Relaxed crystal structures

Ta5Co (C2/m), relaxed in r2SCAN:
{"group": "C2/m", "cell": {"a": 10.292, "b": 3.274, "c": 6.327, "beta": 108.31}, "sites": [["Ta", "2a", 0, 0, 0], ["Ta", "4i", 0.3372, 0, 0.1759], ["Ta", "4i", 0.3408, 0, 0.6636], ["Co", "2c", 0, 0, 0.5]]}

GdCu2 (Imma), relaxed in r2SCAN:
{"group": "Imma", "cell": {"a": 4.282, "b": 6.887, "c": 7.292}, "sites": [["Gd", "4e", 0, 0.25, 0.0432], ["Cu", "8h", 0, 0.0536, 0.665]]}

Mn8Ge (I4/mmm), no spin, relaxed in r2SCAN:
{"group": "I4/mmm", "cell": {"a": 7.451, "c": 3.512}, "sites": [["Ge", "2a", 0, 0, 0], ["Mn", "8h", 0.323, 0.323, 0], ["Mn", "8i", 0.3438, 0, 0]]}
